Relaxed structures from a DFT study of F on O's site in amorphous InGaZnO4

They can include metastable forms and reference structures, such as a clean host or a free molecule. Learned potentials proposed many of the starting structures, and made any amorphous part.

A periodic cell (1 F, 24 Ga, 24 In, 95 O and 24 Zn atoms, charge +1), relaxed in r2SCAN:
168
Lattice="12.855 0 0 0 12.855 0 0 0 12.855" pbc="T T T"
O 5.435 7.536 0.165
O 0.846 7.708 0.343
O 11.254 8.599 0.344
O 8.259 7.414 0.399
In 2.851 7.93 0.424
O 2.956 9.999 0.619
Zn 4.751 10.817 0.879
In 7.946 11.536 0.916
O 0.818 4.024 0.994
O 0.226 11.01 1.021
Ga 5.881 0.768 1.138
Zn 11.26 10.442 1.082
Zn 8.003 3.383 1.183
In 5.1 5.778 1.325
Ga 6.657 8.552 1.272
Ga 10.298 1.011 1.44
Zn 0.707 0.47 1.471
In 11.682 4.156 1.508
Zn 2.435 3.105 1.597
Zn 9.373 6.587 1.723
Zn 12.433 7.482 1.719
O 4.396 1.718 1.812
O 9.913 2.856 1.756
O 6.62 4.557 1.941
O 11.185 6.09 1.893
O 8.083 9.655 1.989
O 7.043 1.919 2.142
O 3.465 6.932 2.12
O 6.196 12.053 2.086
O 2.311 12.272 2.058
O 11.825 0.546 2.309
O 5.316 9.516 2.295
O 9.106 12.755 2.364
O 3.748 4.302 2.579
In 1.444 10.53 2.723
O 6.27 7.096 2.808
O 1.592 1.857 2.907
O 10.668 10.483 3.001
In 5.518 3.08 3.086
O 8.848 5.323 3.167
O 0.329 8.608 3.151
In 3.306 0.684 3.334
Ga 9.136 9.615 3.446
Ga 2.994 5.682 3.462
F 9.807 7.86 3.459
Zn 4.625 8.177 3.548
Zn 7.932 0.878 3.601
O 11.818 3.763 3.643
Ga 7.088 5.678 3.696
O 1.217 6.067 3.723
O 2.763 9.355 3.846
In 6.131 10.855 3.78
Zn 11.021 12.336 3.807
Zn 10.057 2.85 3.889
Zn 11.919 9.543 4.238
Ga 1.688 7.884 4.304
O 0.068 11.267 4.33
In 0.162 1.893 4.424
O 4.315 12.026 4.469
O 4.426 2.028 4.617
Ga 0.067 4.925 4.605
O 11.034 1.292 4.734
O 8.378 2.454 4.674
O 6.12 4.428 4.673
In 9.86 6.025 4.808
O 3.512 6.929 4.774
O 8.017 9.91 4.831
O 7.004 12.56 4.925
O 5.374 9.376 5.127
O 7.873 6.688 5.343
Zn 3.655 10.369 5.284
O 1.061 3.593 5.362
O 11.779 6.025 5.516
In 5.285 0.52 5.837
O 10.953 8.958 5.751
O 0.954 0.664 5.942
Zn 4.801 3.642 5.882
O 10.03 11.875 5.87
Ga 0.651 11.748 6.02
O 1.169 8.1 6.051
Zn 8.145 11.536 6.096
In 7.014 8.517 6.176
O 9.449 4.784 6.517
O 2.23 10.937 6.453
Zn 10.501 0.88 6.561
In 7.873 2.917 6.608
O 3.473 4.732 6.607
Zn 12.231 7.711 6.593
Ga 10.736 10.454 6.795
In 3.931 6.766 6.908
O 5.777 2.303 6.962
Ga 1.902 3.846 7.013
Ga 7.91 5.815 7.12
O 5.993 6.898 7.225
Ga 1.976 9.299 7.198
O 8.698 1.14 7.403
O 3.838 8.994 7.426
O 12.392 11.012 7.367
Zn 11.359 5.18 7.526
O 7.136 10.351 7.473
O 11.789 1.809 7.649
O 4.68 12.669 7.684
O 0.571 4.854 7.772
Zn 0.829 1.183 7.885
O 2.463 2.315 7.884
O 8.345 7.383 8.031
O 7.371 4.326 8.123
O 11.5 7.023 8.162
In 5.101 10.689 8.214
O 9.786 10.037 8.293
In 4.407 1.866 8.59
O 2.861 6.787 8.691
O 1.179 9.091 8.787
Zn 6.704 7.283 9.089
In 10.026 8.036 9.132
Ga 8.555 1.07 9.22
Ga 11.405 2.644 9.206
Ga 8.227 10.627 9.175
O 1 12.569 9.244
O 11.136 4.458 9.338
In 1.17 5.904 9.443
In 12.679 10.546 9.524
Zn 2.76 12.096 9.702
O 6.899 1.656 9.822
In 3.068 8.614 9.772
O 3.774 10.548 9.822
O 4.738 3.478 9.931
O 6.476 11.178 9.863
O 9.81 2.135 9.98
O 8.939 12.244 9.965
In 6.799 3.819 10.142
O 5.357 8.218 10.087
O 0.03 2.151 10.185
O 4.064 0.68 10.333
O 8.273 9.14 10.378
O 11.296 9.087 10.52
O 6.635 5.932 10.578
O 1.888 4.432 10.744
O 11.805 12.025 10.819
Ga 11.164 5.487 10.868
O 12.661 6.574 10.872
In 6.052 0.029 10.976
Ga 0.287 0.448 10.965
O 9.745 6.675 10.952
Zn 6.321 9.554 11.06
Ga 3.557 3.925 11.272
Ga 5.028 6.753 11.348
O 0.96 9.699 11.256
O 3.203 7.301 11.364
Ga 10.117 12.313 11.43
O 1.958 12.38 11.706
Zn 9.76 2.806 11.803
Ga 12.619 8.286 11.762
In 0.594 3.264 11.922
Zn 8.143 5.948 11.873
O 8.117 3.932 12.031
In 9.545 8.777 12.034
Ga 3.281 0.774 12.1
O 11.295 4.096 12.148
O 4.58 5.089 12.249
O 2.915 2.538 12.416
O 10.074 0.97 12.48
O 7.212 0.391 12.649
O 0.28 1.297 12.642
Ga 1.541 10.794 12.589
O 9.701 10.943 12.663
O 6.513 10.109 12.825
O 4.667 12.627 12.751

A periodic cell (1 F, 24 Ga, 24 In, 95 O and 24 Zn atoms, charge +1), relaxed in HSE06:
168
Lattice="12.855 0 0 0 12.855 0 0 0 12.855" pbc="T T T"
O 5.47 7.52 0.169
O 0.833 7.671 0.319
O 11.257 8.612 0.328
O 8.282 7.412 0.381
In 2.818 7.923 0.41
O 2.96 9.979 0.602
Zn 4.753 10.803 0.865
In 7.939 11.526 0.911
O 0.794 3.993 0.994
O 0.236 10.982 1.038
Ga 5.878 0.754 1.148
Zn 11.252 10.455 1.076
Zn 7.982 3.38 1.172
In 5.102 5.787 1.325
Ga 6.662 8.559 1.262
Ga 10.264 1.002 1.42
Zn 0.691 0.468 1.484
In 11.67 4.16 1.501
Zn 2.415 3.102 1.614
O 9.915 2.852 1.746
Zn 9.375 6.601 1.734
Zn 12.425 7.492 1.709
O 4.393 1.701 1.827
O 6.601 4.556 1.944
O 11.185 6.087 1.869
O 8.101 9.639 1.962
O 7.019 1.927 2.144
O 3.459 6.932 2.093
O 6.203 12.045 2.092
O 2.292 12.266 2.084
O 11.787 0.496 2.252
O 5.334 9.52 2.298
O 9.072 12.761 2.342
O 3.732 4.309 2.584
In 1.425 10.535 2.741
O 6.254 7.085 2.813
O 1.586 1.845 2.938
O 10.65 10.487 3.001
In 5.495 3.084 3.076
O 8.835 5.349 3.176
O 0.323 8.606 3.158
In 3.306 0.679 3.331
Ga 2.984 5.701 3.444
Ga 9.121 9.613 3.436
F 9.812 7.869 3.485
Zn 4.623 8.183 3.536
Zn 7.914 0.879 3.598
O 11.829 3.761 3.63
Ga 7.074 5.674 3.693
O 1.212 6.072 3.733
O 2.747 9.357 3.836
In 6.111 10.866 3.784
Zn 11.061 12.336 3.793
Zn 10.086 2.814 3.879
Zn 11.903 9.55 4.225
Ga 1.681 7.891 4.314
O 0.061 11.271 4.344
In 0.2 1.909 4.481
O 4.309 12.038 4.471
O 4.426 2.023 4.612
Ga 0.049 4.933 4.592
O 11.089 1.277 4.727
O 8.415 2.426 4.69
O 6.127 4.41 4.662
In 9.827 6.01 4.831
O 3.498 6.937 4.763
O 7.994 9.909 4.811
O 6.984 12.559 4.931
O 5.364 9.385 5.118
Zn 3.642 10.375 5.268
O 1.034 3.621 5.396
O 7.859 6.702 5.353
O 11.749 6.005 5.52
In 5.28 0.53 5.834
O 10.961 8.99 5.756
Zn 4.809 3.639 5.881
O 10.018 11.883 5.902
O 0.969 0.65 5.964
Ga 0.645 11.741 6.038
O 1.168 8.101 6.061
Zn 8.137 11.521 6.078
In 6.99 8.522 6.166
O 2.218 10.917 6.441
O 9.397 4.769 6.503
Zn 10.502 0.894 6.556
In 7.876 2.931 6.601
O 3.48 4.743 6.594
Zn 12.213 7.719 6.574
Ga 10.737 10.468 6.813
In 3.928 6.769 6.894
O 5.773 2.297 6.967
Ga 1.915 3.871 7.027
Ga 7.899 5.819 7.122
O 5.976 6.915 7.211
Ga 1.981 9.293 7.208
O 8.713 1.188 7.413
O 3.843 8.997 7.428
O 12.393 11.013 7.392
Zn 11.415 5.202 7.546
O 7.118 10.34 7.47
O 11.803 1.818 7.646
O 4.683 12.674 7.67
O 0.612 4.883 7.815
Zn 0.842 1.186 7.902
O 2.474 2.335 7.886
O 7.343 4.329 8.115
O 11.455 7.048 8.133
O 8.324 7.367 8.052
In 5.113 10.712 8.212
O 9.759 10.024 8.279
In 4.401 1.864 8.591
O 2.887 6.787 8.688
O 1.224 9.119 8.816
Zn 6.674 7.253 9.08
In 10.006 8.039 9.128
Ga 8.567 1.082 9.221
Ga 11.414 2.641 9.203
Ga 8.232 10.634 9.178
O 11.138 4.452 9.325
O 1.016 12.569 9.26
In 1.239 5.893 9.489
In 12.691 10.54 9.543
In 3.124 8.607 9.747
Zn 2.772 12.081 9.732
O 6.922 1.661 9.842
O 3.802 10.541 9.808
O 6.489 11.2 9.861
O 8.955 12.252 9.947
O 9.827 2.136 9.976
O 4.744 3.453 9.953
In 6.795 3.816 10.131
O 5.37 8.211 10.104
O 0.028 2.148 10.194
O 4.081 0.678 10.334
O 8.286 9.162 10.391
O 11.293 9.081 10.501
O 6.623 5.913 10.578
O 1.905 4.416 10.78
Ga 11.18 5.491 10.845
O 12.673 6.58 10.835
O 11.808 12.027 10.814
O 9.761 6.674 10.938
In 6.061 0.042 10.979
Ga 0.293 0.441 10.961
Zn 6.343 9.565 11.048
Ga 3.575 3.905 11.3
O 0.927 9.713 11.279
Ga 5.036 6.753 11.363
O 3.217 7.321 11.362
Ga 10.12 12.314 11.421
Ga 12.612 8.284 11.749
O 1.975 12.365 11.713
Zn 9.767 2.816 11.79
Zn 8.153 5.951 11.85
In 0.59 3.252 11.926
O 8.115 3.93 12.024
In 9.555 8.776 12.029
Ga 3.288 0.767 12.102
O 11.309 4.106 12.132
O 4.57 5.099 12.261
O 2.938 2.525 12.434
O 10.066 0.971 12.463
O 0.323 1.287 12.631
Ga 1.542 10.791 12.602
O 7.202 0.376 12.657
O 9.695 10.949 12.653
O 6.508 10.108 12.823
O 4.673 12.63 12.754

A periodic cell (1 F, 24 Ga, 24 In, 95 O and 24 Zn atoms, charge -1), relaxed in r2SCAN:
168
Lattice="12.855 0 0 0 12.855 0 0 0 12.855" pbc="T T T"
O 5.976 7.781 0.035
O 4.487 12.696 0.095
O 0.758 7.102 0.395
O 11.528 8.697 0.392
In 2.68 7.683 0.49
O 7.929 5.604 0.754
O 2.624 9.778 0.822
In 8.04 11.823 0.825
Ga 6.348 9.335 0.946
O 0.225 11.185 0.933
O 0.76 3.866 1.021
Zn 11.265 10.555 1.012
Ga 5.812 0.915 1.234
In 5.8 6.07 1.222
Zn 9.333 6.864 1.186
Zn 3.983 11.196 1.25
Zn 0.761 0.382 1.438
Ga 10.332 1.153 1.465
In 11.636 4.255 1.477
Zn 2.487 3.073 1.631
O 9.948 2.941 1.794
Zn 8.05 3.853 1.797
Zn 12.345 7.461 1.795
O 7.95 9.825 1.752
O 10.943 6.135 2.038
O 3.89 6.907 2.02
O 4.341 1.601 2.144
O 11.884 0.607 2.222
O 6.963 2.192 2.193
O 5.105 9.84 2.2
O 2.46 12.146 2.179
O 6.501 12.349 2.287
O 9.188 0.012 2.378
O 6.249 4.73 2.62
In 1.358 10.453 2.675
O 1.509 1.765 2.82
O 3.498 4.091 2.95
O 10.549 10.451 2.881
O 0.266 8.626 3.155
Ga 8.969 9.629 3.235
F 9.384 7.805 3.277
In 5.323 3.038 3.351
Ga 3.175 5.766 3.368
Zn 7.754 0.843 3.512
O 8.758 4.752 3.528
O 1.349 6.155 3.475
Zn 4.604 8.276 3.514
In 3.099 0.708 3.623
O 11.855 3.883 3.617
O 6.354 7.201 3.716
Zn 10.911 12.396 3.716
O 2.72 9.319 3.817
In 6.033 11.049 3.815
Zn 9.958 2.964 3.936
Zn 11.781 9.563 4.148
Ga 7.083 5.5 4.168
O 12.786 11.305 4.187
In 0.099 2.028 4.317
Ga 1.646 7.872 4.338
Ga 0.206 5.056 4.44
In 10.09 5.977 4.47
O 4.195 12.041 4.564
O 11.051 1.343 4.676
O 7.919 9.939 4.667
O 8.475 2.111 4.766
O 3.458 6.968 4.776
O 4.237 2.023 4.92
O 11.991 6.402 5.046
O 5.313 9.51 5.027
O 6.835 12.626 5.103
O 6.302 4.075 5.163
O 1.067 3.706 5.329
Zn 3.568 10.322 5.327
O 8.195 6.472 5.513
In 6.91 8.227 5.582
O 1.102 0.716 5.665
O 10.873 8.992 5.688
O 9.922 11.898 5.732
Ga 0.551 11.841 5.843
In 5.075 0.438 6.06
O 1.132 8.131 6.09
Zn 8.054 11.514 6.082
Zn 4.694 3.62 6.16
O 2.066 10.986 6.324
O 10.087 4.787 6.383
Zn 10.385 0.957 6.462
In 7.598 2.715 6.478
Zn 12.128 7.716 6.521
Ga 10.667 10.516 6.668
O 3.47 4.872 6.788
In 3.852 6.952 6.919
Ga 1.929 3.882 6.966
O 5.896 7.157 7.069
O 5.637 2.204 7.201
Ga 8.622 5.603 7.171
O 3.722 9.133 7.245
Ga 1.855 9.418 7.208
O 12.286 11.22 7.212
O 8.656 1.09 7.412
O 7.312 10.341 7.49
Zn 0.916 1.17 7.646
O 11.857 1.721 7.567
Zn 11.574 5.112 7.589
O 2.505 2.339 7.798
O 7.672 4.202 7.949
O 0.641 4.8 7.873
O 4.469 12.49 7.863
O 11.553 7.004 8.138
O 8.521 7.085 8.199
In 5.225 10.474 8.234
O 10.108 10.078 8.378
O 2.744 7.031 8.736
In 4.321 1.838 8.798
Zn 6.716 7.189 8.842
O 1.069 9.399 8.81
Ga 8.338 10.611 9.12
O 1.184 12.715 9.056
Ga 8.492 0.973 9.22
Ga 11.452 2.456 9.171
In 10.074 7.935 9.248
O 11.12 4.262 9.313
In 12.242 10.484 9.317
Zn 2.9 12.038 9.447
In 1.334 5.795 9.527
O 6.825 1.495 9.799
O 3.846 10.469 9.809
O 6.535 11.227 9.791
In 6.849 3.736 9.885
O 5.516 8.271 9.947
O 9.02 12.169 9.95
O 9.976 1.737 9.99
O 4.766 3.538 9.973
In 2.806 8.739 9.98
O 12.848 2.072 10.331
O 8.428 9.158 10.317
O 6.624 5.901 10.397
O 3.986 0.671 10.484
O 11.345 8.981 10.615
Ga 0.56 0.319 10.774
Ga 11.161 5.306 10.817
O 12.668 6.399 10.805
O 11.953 11.996 10.771
O 2.086 4.407 10.884
Zn 6.514 9.56 10.928
O 9.819 6.535 10.967
In 5.939 12.735 11.108
Ga 5.217 6.887 11.263
Ga 10.246 12.42 11.339
O 8.248 3.788 11.38
O 1.161 9.197 11.389
Ga 3.81 4.01 11.489
O 3.43 7.424 11.468
O 2.038 12.003 11.495
Zn 9.736 2.714 11.705
Zn 8.183 5.703 11.658
Ga 12.622 8.029 11.812
In 0.663 3.256 11.926
Ga 3.068 0.8 12.182
O 11.344 4 12.158
In 9.538 8.783 12.203
O 4.796 5.308 12.359
O 10.217 0.998 12.504
O 1.147 1.186 12.49
Ga 1.428 10.611 12.492
O 6.516 10.633 12.508
O 3.329 2.647 12.642
O 9.778 11.085 12.618
O 7.075 0.604 12.69

A periodic cell (1 F, 24 Ga, 24 In, 95 O and 24 Zn atoms, charge -1), relaxed in HSE06:
168
Lattice="12.855 0 0 0 12.855 0 0 0 12.855" pbc="T T T"
O 5.974 7.754 0.062
O 4.493 12.702 0.08
O 0.782 7.121 0.387
O 11.542 8.706 0.379
In 2.696 7.686 0.486
O 7.918 5.582 0.747
O 2.642 9.77 0.808
In 8.02 11.798 0.841
O 0.245 11.157 0.937
O 0.741 3.835 1.011
Ga 6.373 9.296 0.978
Zn 11.271 10.552 1.025
Ga 5.814 0.906 1.237
In 5.788 6.026 1.195
Zn 9.328 6.848 1.173
Zn 4.006 11.183 1.229
Zn 0.754 0.37 1.436
Ga 10.302 1.138 1.43
In 11.632 4.244 1.471
Zn 2.465 3.066 1.639
O 9.954 2.927 1.792
Zn 8.053 3.849 1.81
Zn 12.351 7.463 1.777
O 7.935 9.832 1.824
O 10.958 6.123 1.975
O 3.885 6.888 2.01
O 11.847 0.544 2.145
O 4.337 1.612 2.122
O 6.946 2.19 2.208
O 5.112 9.824 2.203
O 2.472 12.131 2.166
O 6.475 12.339 2.288
O 9.159 0.018 2.358
O 6.236 4.729 2.619
In 1.374 10.446 2.667
O 1.499 1.734 2.846
O 10.546 10.456 2.897
O 3.484 4.095 2.951
O 0.275 8.627 3.149
In 5.306 3.042 3.336
F 9.417 7.798 3.307
Ga 8.983 9.616 3.279
Ga 3.165 5.771 3.365
Zn 7.757 0.851 3.52
O 8.76 4.767 3.534
O 1.345 6.159 3.49
Zn 4.599 8.271 3.506
In 3.124 0.692 3.585
O 11.87 3.87 3.608
O 6.344 7.18 3.736
Zn 10.948 12.401 3.684
O 2.718 9.314 3.809
In 6.035 11.04 3.812
Zn 9.984 2.942 3.918
Zn 11.803 9.58 4.143
Ga 7.075 5.485 4.168
O 12.814 11.312 4.182
Ga 1.646 7.877 4.339
In 0.134 2.043 4.369
Ga 0.186 5.064 4.43
In 10.056 5.968 4.531
O 4.198 12.041 4.555
O 11.091 1.33 4.652
O 7.924 9.909 4.707
O 8.501 2.117 4.78
O 3.451 6.967 4.774
O 4.244 2.006 4.895
O 11.961 6.394 5.04
O 5.318 9.512 5.013
O 6.296 4.055 5.147
O 6.828 12.619 5.093
O 1.053 3.734 5.345
Zn 3.569 10.319 5.318
O 8.17 6.455 5.535
In 6.883 8.204 5.564
O 1.091 0.712 5.699
O 10.893 9.023 5.686
Ga 0.556 11.836 5.85
O 9.916 11.904 5.758
In 5.073 0.434 6.043
Zn 4.689 3.61 6.148
O 1.132 8.136 6.088
Zn 8.048 11.512 6.084
O 2.064 10.973 6.312
Zn 10.386 0.966 6.445
O 10.078 4.809 6.42
In 7.585 2.706 6.473
Zn 12.123 7.728 6.507
Ga 10.674 10.53 6.68
O 3.48 4.886 6.772
In 3.85 6.962 6.92
Ga 1.933 3.919 6.971
O 5.884 7.175 7.074
O 5.623 2.192 7.189
Ga 8.601 5.598 7.196
O 3.727 9.136 7.237
Ga 1.863 9.416 7.209
O 12.293 11.223 7.223
O 8.652 1.111 7.406
O 7.298 10.396 7.532
O 11.858 1.749 7.558
Zn 11.577 5.146 7.617
Zn 0.916 1.186 7.657
O 2.505 2.373 7.795
O 4.481 12.494 7.844
O 7.645 4.19 7.94
O 0.66 4.842 7.879
O 11.529 7.04 8.128
O 8.512 7.072 8.228
In 5.232 10.505 8.253
O 10.109 10.082 8.381
O 2.742 7.038 8.741
In 4.301 1.844 8.78
Zn 6.703 7.196 8.849
O 1.074 9.42 8.807
Ga 8.342 10.629 9.135
O 1.206 12.75 9.071
Ga 8.504 0.988 9.208
Ga 11.459 2.469 9.164
O 11.158 4.275 9.326
In 10.061 7.938 9.258
In 12.229 10.462 9.317
In 1.349 5.798 9.543
Zn 2.903 12.039 9.469
O 6.842 1.507 9.796
O 3.836 10.454 9.784
O 6.526 11.25 9.834
In 6.837 3.738 9.878
O 9.031 12.188 9.942
O 9.968 1.78 9.956
O 4.764 3.518 9.973
O 5.538 8.28 9.976
In 2.796 8.741 9.98
O 12.832 2.065 10.344
O 8.443 9.182 10.325
O 6.603 5.892 10.396
O 3.996 0.683 10.472
O 11.346 8.973 10.609
Ga 0.553 0.314 10.773
Ga 11.179 5.318 10.826
O 12.682 6.412 10.802
O 11.946 11.989 10.753
O 2.077 4.399 10.884
Zn 6.529 9.58 10.946
O 9.823 6.524 10.961
In 5.953 12.791 11.094
Ga 5.221 6.897 11.27
Ga 10.242 12.398 11.347
O 8.228 3.78 11.363
O 1.164 9.206 11.379
Ga 3.801 3.999 11.48
O 3.438 7.442 11.469
O 2.041 12.001 11.497
Zn 8.18 5.691 11.645
Zn 9.74 2.728 11.672
Ga 12.632 8.038 11.81
In 0.664 3.238 11.923
Ga 3.072 0.797 12.173
O 11.35 4.003 12.154
In 9.543 8.783 12.211
O 4.775 5.305 12.345
O 10.187 0.998 12.472
O 1.153 1.175 12.482
Ga 1.444 10.605 12.491
O 3.313 2.643 12.63
O 6.539 10.595 12.556
O 9.772 11.085 12.635
O 7.07 0.585 12.702

A periodic cell (24 Ga, 24 In, 96 O and 24 Zn atoms), relaxed in r2SCAN:
168
Lattice="12.855 0 0 0 12.855 0 0 0 12.855" pbc="T T T"
O 5.989 7.751 0.033
O 4.527 12.683 0.107
O 11.29 8.71 0.321
O 0.743 7.437 0.403
In 2.727 7.687 0.547
O 7.965 5.676 0.773
O 2.697 9.782 0.782
In 8.083 11.798 0.811
Ga 6.396 9.315 0.9
O 0.874 3.883 1.024
O 0.237 11.131 0.961
Zn 11.255 10.611 1.072
Ga 5.854 0.862 1.239
In 5.839 6.06 1.275
Zn 4.029 11.171 1.267
O 8.174 9.564 1.423
Zn 0.774 0.376 1.48
Ga 10.341 1.152 1.533
In 11.738 4.134 1.49
Zn 2.542 3.038 1.656
O 9.944 2.948 1.839
Zn 8.076 3.782 1.819
O 11.128 6.02 1.773
Zn 12.26 7.495 1.78
Zn 9.271 6.39 1.937
O 3.911 6.864 2.04
O 4.382 1.574 2.141
O 6.995 2.117 2.211
O 5.188 9.787 2.193
O 2.471 12.095 2.206
O 6.531 12.243 2.231
O 11.899 0.59 2.279
O 9.187 12.847 2.393
O 6.378 4.666 2.611
In 1.316 10.431 2.717
O 1.537 1.736 2.863
O 3.583 4.067 2.941
O 10.5 10.467 2.883
Ga 8.987 9.394 3.097
O 0.226 8.588 3.17
O 9.677 7.735 3.295
In 5.382 3.007 3.36
Ga 3.194 5.715 3.399
O 8.884 4.973 3.533
O 1.365 6.084 3.496
Zn 4.632 8.235 3.508
In 3.148 0.681 3.609
Zn 7.831 0.847 3.564
O 11.906 3.78 3.626
O 6.395 7.172 3.689
O 2.714 9.258 3.766
In 6.062 11.028 3.815
Zn 10.885 12.337 3.772
Zn 10.028 3.064 4.01
Zn 11.663 9.468 4.135
Ga 7.127 5.501 4.197
O 12.739 11.224 4.234
Ga 1.637 7.814 4.303
In 0.098 1.938 4.361
Ga 0.211 4.977 4.466
O 7.892 9.898 4.49
O 4.24 12.024 4.565
O 11.024 1.291 4.724
O 8.465 2.261 4.72
In 10.058 6.26 4.776
O 3.509 6.929 4.769
O 4.278 1.994 4.914
O 5.289 9.492 5.009
O 6.899 12.621 5.089
O 6.309 4.094 5.175
O 12.055 6.289 5.19
Zn 3.547 10.309 5.251
O 1.065 3.626 5.373
In 6.867 8.25 5.616
O 8.107 6.491 5.652
O 1.033 0.642 5.76
O 10.96 8.884 5.789
O 9.951 11.818 5.804
Ga 0.508 11.76 5.885
Zn 8.087 11.383 5.995
In 5.127 0.424 6.061
Zn 4.694 3.597 6.149
O 1.249 8.019 6.088
O 2.061 10.923 6.289
Zn 10.432 0.912 6.522
In 7.616 2.733 6.493
O 10.025 4.827 6.481
Zn 12.287 7.66 6.612
Ga 10.681 10.421 6.75
O 3.437 4.803 6.793
In 3.843 6.88 6.915
Ga 1.901 3.81 7.019
O 5.879 7.129 7.102
O 5.655 2.186 7.197
Ga 1.931 9.351 7.169
Ga 8.543 5.585 7.29
O 3.772 9.086 7.25
O 12.29 11.136 7.311
O 8.711 1.164 7.431
O 7.218 10.268 7.404
Zn 0.892 1.098 7.726
O 11.855 1.711 7.658
Zn 11.554 5.056 7.651
O 4.447 12.497 7.849
O 2.481 2.269 7.866
O 7.615 4.172 8.011
O 0.61 4.707 7.954
O 11.616 6.945 8.195
In 5.18 10.489 8.161
O 9.874 9.947 8.315
O 8.501 7.031 8.359
O 1.13 9.22 8.749
In 4.342 1.854 8.802
O 2.804 6.941 8.762
Zn 6.654 7.166 8.881
Ga 8.265 10.591 9.089
O 1.136 12.552 9.127
Ga 8.517 0.969 9.221
In 10.127 7.948 9.182
Ga 11.474 2.481 9.255
O 11.054 4.279 9.426
In 12.617 10.595 9.426
In 1.306 5.808 9.542
Zn 2.948 12.06 9.507
O 6.514 11.223 9.73
O 6.87 1.509 9.829
O 3.863 10.457 9.806
O 9.002 12.144 9.925
O 4.791 3.533 10.004
In 6.869 3.744 9.967
O 5.432 8.228 9.98
In 2.887 8.687 9.951
O 10.048 1.613 10.087
O 0.085 2.077 10.322
O 8.331 9.172 10.408
O 4.023 0.669 10.488
O 6.636 5.903 10.462
O 11.385 9.089 10.503
Ga 0.583 0.34 10.864
O 2.111 4.445 10.903
Ga 11.151 5.377 10.925
O 12.675 6.455 10.858
Zn 6.357 9.593 10.901
O 11.979 12.037 10.853
O 9.863 6.717 11.119
In 5.983 12.736 11.103
Ga 5.199 6.854 11.317
O 1.063 9.402 11.257
Ga 10.267 12.594 11.257
O 8.342 3.859 11.39
Ga 3.822 4.016 11.506
O 3.39 7.401 11.504
O 2.094 12.048 11.549
Zn 8.229 5.78 11.695
Zn 9.78 2.745 11.765
Ga 12.615 8.13 11.778
In 0.725 3.265 11.934
In 9.708 9.122 11.927
Ga 3.112 0.798 12.212
O 11.416 3.979 12.161
O 4.801 5.294 12.414
O 1.151 1.197 12.55
Ga 1.483 10.63 12.523
O 6.504 10.645 12.482
O 10.253 1.048 12.573
O 3.348 2.634 12.639
O 9.828 11.193 12.573
O 7.122 0.588 12.685
